Relaxed structures: Fm-3m SrS(100) on Cmce LaOS(110)

7 cells of SrS(100) on 3 of LaOS(110), with [013] along [1-12]; the film is strained by +3.1% and −1.9% in the plane and +0.0% along its normal. The learned potential PET-MAD placed the film on the substrate, for up to three pairs of terminations. DFT then relaxed up to 6 Å on each side of the interface, with the rest of the substrate held and the rest of the film rigid, and the same atoms of each slab alone.

The interface (42 La, 42 O, 84 S and 42 Sr atoms), relaxed in r2SCAN+rVV10:
210
Lattice="5.9226 7.23 0 -11.8452 7.23 0 0 0 50.4" pbc="T T F"
S -8.017 7.489 7.455
S -2.094 7.489 7.455
S 3.828 7.489 7.455
La -5.913 5.305 7.792
La 0.01 5.305 7.792
La -5.913 12.535 7.792
O -1.377 3.823 8.449
O -7.3 11.053 8.449
O -1.377 11.053 8.449
O -4.566 3.751 8.517
O 1.356 3.751 8.517
O -4.566 10.981 8.517
S -9.521 7.078 8.882
S -3.599 7.078 8.882
S 2.324 7.078 8.882
La -0.038 2.023 9.219
La -5.96 9.253 9.219
La -0.038 9.253 9.219
La -2.968 4.139 10.13
La 2.954 4.139 10.13
La -2.968 11.369 10.13
S -6.635 6.43 10.383
S -0.712 6.43 10.383
S 5.21 6.43 10.383
O -1.486 2.459 11.007
O -7.408 9.689 11.007
O -1.486 9.689 11.007
O 1.469 2.421 11.077
O -4.453 9.651 11.077
O 1.469 9.651 11.077
S -5.143 5.774 11.721
S 0.779 5.774 11.721
S -5.143 13.004 11.721
La -8.893 8.011 11.905
La -2.971 8.011 11.905
La 2.952 8.011 11.905
La 0 2.924 12.862
La -5.923 10.154 12.862
La 0 10.154 12.862
S -8.143 5.163 13.058
S -2.221 5.163 13.058
S 3.702 5.163 13.058
O -1.481 1.258 13.702
O -7.403 8.488 13.702
O -1.481 8.488 13.702
O -10.364 8.461 13.762
O -4.442 8.461 13.762
O 1.481 8.461 13.762
S -3.702 4.556 14.406
S 2.221 4.556 14.406
S -3.702 11.787 14.406
La -5.923 6.795 14.602
La 0 6.795 14.602
La -5.923 14.025 14.602
La -8.884 8.939 15.565
La -2.961 8.939 15.565
La 2.961 8.939 15.565
S -0.741 3.948 15.761
S -6.663 11.178 15.761
S -0.741 11.178 15.761
O -7.403 7.273 16.406
O -1.481 7.273 16.406
O 4.442 7.273 16.406
O -10.364 7.246 16.465
O -4.442 7.246 16.465
O 1.481 7.246 16.465
S -5.182 3.342 17.11
S 0.741 3.342 17.11
S -5.182 10.572 17.11
La -8.884 5.58 17.305
La -2.961 5.58 17.305
La 2.961 5.58 17.305
La 0 0.494 18.269
La -5.923 7.724 18.269
La 0 7.724 18.269
S -2.221 2.733 18.464
S -8.143 9.963 18.464
S -2.221 9.963 18.464
O -7.403 6.058 19.109
O -1.481 6.058 19.109
O 4.442 6.058 19.109
O -4.442 6.032 19.168
O 1.481 6.032 19.168
O -4.442 13.261 19.168
S -9.624 9.357 19.813
S -3.702 9.357 19.813
S 2.221 9.357 19.813
La -5.923 4.365 20.008
La 0 4.365 20.008
La -5.923 11.595 20.008
La -8.869 6.491 20.962
La -2.96 6.505 20.982
La 2.957 6.526 20.963
S -6.658 8.747 21.117
S -0.783 1.523 21.202
S -0.77 8.755 21.202
O -7.401 4.824 21.84
O -1.501 4.841 21.809
O 1.477 4.836 21.82
O -7.382 12.123 21.775
O -4.457 4.839 21.902
O -4.43 12.023 21.89
S -11.096 8.056 22.447
S -5.206 8.146 22.509
S 0.709 8.102 22.54
La -8.891 10.38 22.673
La -2.983 3.174 22.831
La -2.958 10.387 22.81
La 0.021 5.2 23.647
La -5.927 12.536 23.611
La -5.911 5.303 23.691
S -8.159 7.449 23.901
S 3.608 7.455 23.983
S -2.233 7.462 24.075
O 1.376 3.406 24.303
O -7.306 10.836 24.305
O -4.601 3.532 24.548
O -1.397 3.545 24.469
O -4.478 10.87 24.61
O -1.471 10.897 24.633
La 0.017 1.931 25.107
La 0.007 9.204 25.237
La -6.059 9.287 25.179
S 2.171 6.587 25.26
S -3.938 7.118 25.256
S -9.634 7.176 25.393
Sr -3.054 11.678 26.475
S -6.819 6.487 27.688
S 0.21 0.449 27.796
Sr 3.808 5.857 27.759
S -1.653 9.424 27.837
S -6.174 10.445 27.831
S 1.312 4.212 27.948
S 2.094 8.675 28.021
Sr -8.852 8.826 27.96
Sr -5.2 4.048 28.14
Sr -4.246 7.93 28.129
Sr -1.335 2.93 28.239
S -2.697 5.454 28.235
Sr -0.162 6.808 28.175
S 3.925 5.887 30.867
Sr -7.077 6.43 30.906
Sr -11.289 7.38 30.887
S -8.738 8.968 30.912
Sr -6.155 10.582 30.873
S -5.352 3.896 31.024
Sr 1.442 4.3 30.976
S -0.245 6.938 31.044
S -4.485 7.998 31.015
Sr 2.255 8.485 31.001
Sr -1.96 9.602 30.961
S -3.642 12.11 30.988
S -1.128 2.79 31.073
Sr -2.795 5.426 31.106
Sr -1.117 2.81 33.985
Sr -5.347 3.843 33.985
S 1.421 4.359 33.985
S -2.809 5.392 33.985
Sr 3.959 5.909 33.985
S -7.04 6.425 33.985
Sr -0.271 6.941 33.985
S -11.27 7.458 33.985
Sr -4.502 7.974 33.985
S 2.267 8.491 33.985
Sr -8.732 9.007 33.985
S -1.963 9.524 33.985
S -6.194 10.556 33.985
Sr -3.655 12.106 33.985
S -1.117 2.81 36.998
S -5.347 3.843 36.998
Sr 1.421 4.359 36.998
Sr -2.809 5.392 36.998
S 3.959 5.909 36.998
Sr -7.04 6.425 36.998
S -0.271 6.941 36.998
Sr -11.27 7.458 36.998
S -4.502 7.974 36.998
Sr 2.267 8.491 36.998
S -8.732 9.007 36.998
Sr -1.963 9.524 36.998
Sr -6.194 10.556 36.998
S -3.655 12.106 36.998
Sr -1.113 2.814 40.014
Sr -5.343 3.847 40.014
S 1.426 4.365 39.998
S -2.805 5.398 39.998
Sr 3.964 5.912 40.014
S -7.035 6.431 39.998
Sr -0.267 6.945 40.014
S -11.265 7.464 39.998
Sr -4.497 7.978 40.014
S 2.272 8.496 39.998
Sr -8.727 9.011 40.014
S -1.959 9.529 39.998
S -6.189 10.562 39.998
Sr -3.651 12.11 40.014
Sr 1.426 4.363 42.948
Sr -2.805 5.396 42.948
Sr -7.035 6.428 42.948
Sr -11.266 7.461 42.948
Sr 2.272 8.494 42.948
Sr -1.959 9.527 42.948
Sr -6.189 10.56 42.948
S -1.112 2.814 42.993
S -5.342 3.847 42.993
S 3.964 5.913 42.993
S -0.266 6.946 42.993
S -4.496 7.979 42.993
S -8.727 9.011 42.993
S -3.65 12.11 42.993

The strained slab of Fm-3m SrS(100) alone (42 S and 42 Sr atoms), relaxed in r2SCAN+rVV10:
84
Lattice="5.9226 7.23 0 -11.8452 7.23 0 0 0 28.8" pbc="T T F"
Sr -1.121 2.807 6.943
Sr -5.351 3.839 6.944
S 1.417 4.356 6.895
S -2.812 5.389 6.896
Sr 3.957 5.905 6.944
S -7.042 6.422 6.897
Sr -0.275 6.94 6.943
S -11.273 7.455 6.897
Sr -4.504 7.971 6.943
S 2.264 8.489 6.895
Sr -8.735 9.004 6.943
S -1.967 9.521 6.896
S -6.196 10.553 6.896
Sr -3.658 12.103 6.943
S -1.123 2.808 9.896
S -5.354 3.841 9.896
Sr 1.416 4.356 9.877
Sr -2.815 5.389 9.878
S 3.953 5.906 9.895
Sr -7.046 6.421 9.878
S -0.278 6.939 9.896
Sr -11.276 7.454 9.878
S -4.508 7.972 9.896
Sr 2.262 8.486 9.878
S -8.739 9.004 9.896
Sr -1.968 9.52 9.879
Sr -6.2 10.553 9.878
S -3.662 12.103 9.895
Sr -1.124 2.805 12.897
Sr -5.354 3.837 12.897
S 1.414 4.354 12.897
S -2.816 5.387 12.897
Sr 3.952 5.903 12.897
S -7.047 6.42 12.897
Sr -0.278 6.936 12.897
S -11.277 7.452 12.897
Sr -4.508 7.969 12.897
S 2.26 8.485 12.897
Sr -8.739 9.002 12.897
S -1.97 9.518 12.897
S -6.201 10.551 12.897
Sr -3.662 12.1 12.897
S -1.124 2.805 15.911
S -5.354 3.837 15.911
Sr 1.414 4.354 15.911
Sr -2.816 5.387 15.911
S 3.952 5.903 15.911
Sr -7.047 6.42 15.911
S -0.278 6.936 15.911
Sr -11.277 7.452 15.911
S -4.508 7.969 15.911
Sr 2.26 8.485 15.911
S -8.739 9.002 15.911
Sr -1.97 9.518 15.911
Sr -6.201 10.551 15.911
S -3.662 12.1 15.911
Sr -1.12 2.808 18.926
Sr -5.35 3.841 18.926
S 1.419 4.359 18.91
S -2.812 5.392 18.91
Sr 3.957 5.907 18.926
S -7.042 6.425 18.91
Sr -0.274 6.94 18.926
S -11.273 7.458 18.91
Sr -4.504 7.973 18.926
S 2.265 8.491 18.91
Sr -8.734 9.005 18.926
S -1.966 9.524 18.91
S -6.196 10.557 18.91
Sr -3.658 12.104 18.926
S -1.119 2.809 21.905
S -5.349 3.842 21.905
Sr 1.419 4.357 21.86
Sr -2.812 5.39 21.86
S 3.957 5.907 21.905
Sr -7.042 6.423 21.86
S -0.273 6.94 21.905
Sr -11.273 7.456 21.86
S -4.503 7.973 21.905
Sr 2.265 8.489 21.86
S -8.734 9.006 21.905
Sr -1.966 9.521 21.86
Sr -6.196 10.554 21.86
S -3.657 12.104 21.905
